Relaxed point defects in Lu3TaO7 (C2221)

Each is one defect in a periodic cell, named by the atoms that it adds and removes. Nearby atoms may have rearranged, and its site needn't be the most stable one. Unless it was free, the lattice is the bulk crystal's, which may come from another functional.

Mo in place of one Lu atom (Lu17MoO42Ta6, charge -2, atomic moments summing to 0.8 μB), loosely relaxed in HSE06:
66
Lattice="3.7185 -5.1629 -7.3055 3.7185 5.1629 -7.3055 7.437 0 7.3055" pbc="T T T"
Lu 7.363 -0.002 -10.987
Lu 5.455 -2.44 -9.125
O 7.424 -1.35 -9.098
O 7.704 1.444 -9.075
Lu 5.894 2.76 -9.107
O 5.256 1.215 -7.598
O 6.04 -3.863 -7.548
Ta 11.081 0.173 -7.5
Lu 7.627 0.043 -7.255
Lu 14.566 0.004 -7.321
O 9.496 1.393 -7.255
O 9.622 -1.157 -7.103
O 4.896 -1.436 -7.04
O 6.257 3.707 -6.984
O 3.637 -3.842 -5.555
Lu 5.639 -2.805 -5.566
Lu 9.142 -2.7 -5.506
O 7.379 -1.448 -5.543
O 3.735 0.774 -5.488
O 11.219 0.759 -5.532
O 3.742 3.734 -5.527
Lu 5.464 2.429 -5.426
O 7.425 1.323 -5.332
Lu 9.386 2.512 -5.293
O 5.191 -1.198 -4.061
O 2.433 -1.42 -3.908
O 12.68 -1.292 -3.898
O 9.729 -1.213 -3.938
O 5.982 3.891 -3.842
O 8.947 4.003 -3.766
Lu 7.055 -0.091 -3.664
Ta 11.22 0.043 -3.722
O 5.649 -3.923 -3.629
Ta 3.7 -0.029 -3.633
O 8.968 -3.801 -3.47
O 2.232 1.288 -3.451
Ta 7.342 -5.007 -3.448
O 12.806 1.236 -3.388
O 5.214 1.295 -3.394
O 9.99 1.465 -3.344
Lu 9.443 -2.328 -1.863
O 7.26 -1.659 -1.886
O 11.159 -0.689 -1.859
O 11.113 -3.69 -1.823
Mo 6.037 -3.196 -1.838
O 3.694 -0.554 -1.789
O 7.478 1.255 -1.843
Lu 5.728 2.735 -1.823
Lu 9.189 2.731 -1.793
O 11.244 3.827 -1.795
O 7.484 4.171 -1.803
O 8.958 -3.811 -0.252
O 5.23 1.362 -0.199
O 9.754 1.397 -0.211
Ta 11.152 0.046 -0.021
Lu 7.309 -0.058 0.08
Ta 3.782 -0.006 0.091
O 9.495 -1.164 0.156
O 8.924 3.982 0.216
O 5.335 -1.102 0.458
Lu 9.166 -2.723 1.797
O 7.414 1.364 1.791
Lu 9.42 2.419 1.802
O 3.689 0.782 1.912
O 7.466 -1.42 1.978
Lu 7.198 0.043 3.694

Mo in place of one Lu atom (Lu17MoO42Ta6, charge -3), loosely relaxed in HSE06:
66
Lattice="3.7185 -5.1629 -7.3055 3.7185 5.1629 -7.3055 7.437 0 7.3055" pbc="T T T"
Lu 7.431 -0.004 -10.964
Lu 5.434 -2.441 -9.127
O 7.405 -1.364 -9.082
O 7.689 1.416 -9.059
Lu 5.901 2.755 -9.112
Ta 11.077 0.209 -7.56
O 5.162 1.258 -7.628
O 5.982 -3.897 -7.541
Lu 7.709 0.027 -7.26
Lu 14.591 0.006 -7.316
O 9.501 1.428 -7.216
O 9.632 -1.157 -7.103
O 4.882 -1.431 -7.045
O 6.294 3.677 -6.977
Lu 5.647 -2.796 -5.574
O 7.386 -1.448 -5.55
O 3.661 -3.851 -5.528
Lu 9.143 -2.705 -5.519
O 11.232 0.74 -5.543
O 3.723 0.779 -5.495
O 3.748 3.728 -5.533
Lu 5.46 2.429 -5.42
O 7.422 1.327 -5.334
Lu 9.383 2.535 -5.283
O 5.193 -1.165 -4.091
O 9.724 -1.214 -3.954
O 2.454 -1.426 -3.91
O 12.671 -1.301 -3.896
O 5.909 3.93 -3.816
O 8.947 4.005 -3.756
Lu 7.057 -0.087 -3.66
Ta 11.213 0.032 -3.741
O 5.663 -3.848 -3.637
Ta 3.701 -0.019 -3.629
O 8.99 -3.806 -3.515
O 2.242 1.301 -3.454
Ta 7.316 -4.981 -3.39
O 12.803 1.232 -3.388
O 5.213 1.31 -3.396
O 9.986 1.461 -3.352
O 11.111 -3.703 -1.85
Lu 9.382 -2.395 -1.859
O 7.271 -1.614 -1.892
O 11.134 -0.698 -1.864
Mo 6.067 -3.232 -1.814
O 3.69 -0.543 -1.787
O 7.461 1.264 -1.844
Lu 9.207 2.728 -1.781
Lu 5.732 2.762 -1.82
O 11.258 3.819 -1.8
O 7.526 4.135 -1.806
O 9.032 -3.835 -0.204
O 9.666 1.338 -0.197
O 5.156 1.41 -0.218
Ta 11.129 0.035 -0.031
Lu 7.392 -0.065 0.065
Ta 3.784 0.004 0.108
O 9.482 -1.195 0.163
O 8.963 3.967 0.191
O 5.362 -1.051 0.469
Lu 9.174 -2.76 1.818
O 7.416 1.361 1.78
Lu 9.415 2.432 1.79
O 3.668 0.777 1.919
O 7.481 -1.436 1.992
Lu 7.175 0.04 3.681
